Relaxed structures: KLa2TaO6

One point defect at a time was put into KLa2TaO6: O vacancy (site 4 of 4); K vacancy. The perfect cell has 40 atoms. Its lattice was held, and the atoms relaxed.

KLa2TaO6 (C2/m), relaxed in r2SCAN:
{"group": "C2/m", "cell": {"a": 12.776, "b": 5.793, "c": 8.892, "beta": 106.12}, "sites": [["K", "4i", 0.1147, 0, 0.4812], ["La", "4i", 0.0895, 0.5, 0.2075], ["La", "4i", 0.1292, 0, 0.9274], ["O", "4g", 0, 0.2522, 0], ["O", "4i", 0.1776, 0.5, 0.5056], ["O", "8j", 0.0491, 0.2703, 0.7058], ["O", "8j", 0.2375, 0.2302, 0.1697], ["Ta", "4i", 0.1593, 0.5, 0.7034]]}

A neutral O vacancy (site 4 of 4) in KLa2TaO6 (C2/m), 40-atom cell, relaxed in r2SCAN:
39
Lattice="-6.3879 -2.8966 -0.0004 -3.9188 2.8966 -8.5428 2.4691 -5.7932 -8.5424" pbc="T T T"
O -2.843 -4.45 -14.564
K -1.193 -2.902 -12.986
O -4.997 -5.665 -12.856
O -6.836 -2.842 -12.771
K -4.216 -2.908 -12.649
Ta -1.139 -5.798 -11.072
Ta -7.548 -2.9 -11.083
O -2.565 -1.336 -11.076
O -2.553 -4.469 -11.036
O -8.958 -1.569 -11.05
La -4.536 -5.799 -10.321
La -4.553 -0.01 -10.314
O -0.113 -4.466 -9.995
O -6.532 -4.237 -10.01
O -6.541 -1.573 -9.979
La -2.081 -2.899 -9.177
La -8.446 -0.022 -9.166
O -3.901 -1.444 -8.574
O -3.833 -7.224 -8.505
O -3.939 -4.351 -8.544
O -3.905 1.43 -8.545
La 0.692 -5.806 -7.921
La -5.747 -2.898 -7.944
O -1.317 -4.26 -7.088
O -1.311 -1.578 -7.112
O -7.73 -1.313 -7.023
La -3.284 -0.004 -6.778
La -3.333 -5.742 -6.741
O -5.221 -1.354 -6.089
O -5.297 -4.461 -6.028
O 1.106 -4.217 -6.04
Ta -0.32 -2.908 -6.016
Ta -6.652 -0.051 -5.956
K -3.65 -2.888 -4.423
O -1.036 -2.896 -4.324
O -2.896 -0.003 -4.223
K -6.668 -2.93 -4.103
O -5.027 -1.334 -2.528
O -2.608 -1.337 -1.452

A neutral O vacancy (site 4 of 4) in KLa2TaO6 (C2/m), 40-atom cell, relaxed in PBEsol:
39
Lattice="-6.3383 -2.8747 0.003 -3.8838 2.8747 -8.4911 2.4545 -5.7495 -8.4941" pbc="T T T"
O -2.803 -4.412 -14.489
K -1.173 -2.878 -12.914
O -4.954 -5.612 -12.77
O -6.78 -2.819 -12.702
K -4.185 -2.888 -12.579
Ta -1.127 -5.754 -11.001
O -2.541 -4.428 -10.964
Ta -7.487 -2.878 -11.009
O -8.896 -1.549 -10.974
O -2.554 -1.335 -11.003
La -4.496 -5.754 -10.253
La -4.515 -0.011 -10.244
O -0.103 -4.424 -9.924
O -6.473 -4.213 -9.935
O -6.482 -1.553 -9.907
La -2.057 -2.878 -9.12
La -8.374 -0.021 -9.11
O -3.797 -7.17 -8.454
O -3.903 -4.317 -8.493
O -3.866 -1.434 -8.521
O -3.869 1.42 -8.495
La 0.69 -5.76 -7.88
La -5.7 -2.878 -7.898
O -1.304 -4.238 -7.06
O -1.299 -1.556 -7.084
O -7.668 -1.302 -6.991
La -3.301 -5.698 -6.706
La -3.254 -0.003 -6.745
O -5.162 -1.353 -6.056
O -5.24 -4.418 -5.998
O 1.115 -4.192 -6.014
Ta -0.312 -2.886 -5.987
Ta -6.592 -0.057 -5.918
K -3.615 -2.865 -4.396
O -1.024 -2.874 -4.292
O -2.872 -0.004 -4.204
K -6.62 -2.914 -4.072
O -5 -1.334 -2.504
O -2.587 -1.334 -1.423

A neutral K vacancy in KLa2TaO6 (C2/m), 40-atom cell, spin-polarized, relaxed in r2SCAN:
39
Lattice="-6.3879 -2.8966 -0.0004 -3.9188 2.8966 -8.5428 2.4691 -5.7932 -8.5424" pbc="T T T"
O -5.265 -4.468 -15.673
O -2.865 -4.499 -14.649
O -4.931 -5.813 -12.85
O -6.726 -2.805 -12.76
K -3.784 -2.9 -12.712
Ta -1.161 -5.791 -11.094
Ta -7.483 -2.903 -11.095
O -8.908 -1.57 -11.075
O -2.595 -4.499 -10.986
O -2.546 -1.292 -11.001
La -4.591 -5.787 -10.35
La -4.537 -0.01 -10.328
O -0.157 -4.473 -9.978
O -6.516 -4.22 -9.956
O -6.521 -1.563 -9.98
La -2.095 -2.898 -9.167
La -8.479 0.002 -9.183
O -3.935 -7.238 -8.566
O -3.931 1.449 -8.571
O -3.935 -4.368 -8.508
O -3.931 -1.434 -8.516
La 0.617 -5.795 -7.936
La -5.761 -2.895 -7.901
O -1.351 -4.214 -7.081
O -1.331 -1.549 -7.084
O -7.718 -1.353 -7.125
La -3.295 -5.856 -6.706
La -3.331 0.058 -6.716
O 1.071 -4.19 -6.1
O -5.3 -4.451 -6.007
Ta -0.334 -2.872 -6.002
O -5.321 -1.335 -6.018
Ta -6.753 -0.018 -6.013
K -3.634 -2.9 -4.443
O -1.01 -2.869 -4.296
O -2.905 -0.092 -4.233
K -6.675 -2.885 -4.094
O -5.035 -1.339 -2.523
O -2.626 -1.334 -1.462

A neutral K vacancy in KLa2TaO6 (C2/m), 40-atom cell, spin-polarized, relaxed in PBEsol:
39
Lattice="-6.3383 -2.8747 0.003 -3.8838 2.8747 -8.4911 2.4545 -5.7495 -8.4941" pbc="T T T"
O -5.219 -4.426 -15.592
O -2.821 -4.456 -14.57
O -4.882 -5.769 -12.764
O -6.672 -2.781 -12.689
K -3.732 -2.877 -12.639
Ta -1.149 -5.748 -11.023
Ta -7.425 -2.88 -11.019
O -8.851 -1.551 -10.996
O -2.581 -4.455 -10.911
O -2.537 -1.291 -10.924
La -4.55 -5.741 -10.279
La -4.498 -0.011 -10.26
O -0.146 -4.431 -9.909
O -6.461 -4.198 -9.881
O -6.465 -1.542 -9.903
La -2.072 -2.876 -9.107
La -8.406 0.001 -9.123
O -3.9 -7.184 -8.513
O -3.901 -4.333 -8.458
O -3.897 -1.422 -8.463
O -3.897 1.438 -8.517
La 0.612 -5.751 -7.892
La -5.717 -2.873 -7.856
O -1.337 -4.192 -7.057
O -1.317 -1.527 -7.059
O -7.66 -1.351 -7.091
La -3.265 -5.806 -6.673
La -3.3 0.054 -6.683
O 1.083 -4.168 -6.074
O -5.239 -4.411 -5.98
Ta -0.324 -2.852 -5.976
O -5.263 -1.333 -5.99
Ta -6.695 -0.018 -5.979
K -3.599 -2.88 -4.411
O -0.998 -2.849 -4.266
O -2.883 -0.094 -4.215
K -6.626 -2.863 -4.07
O -5.01 -1.336 -2.496
O -2.603 -1.332 -1.438
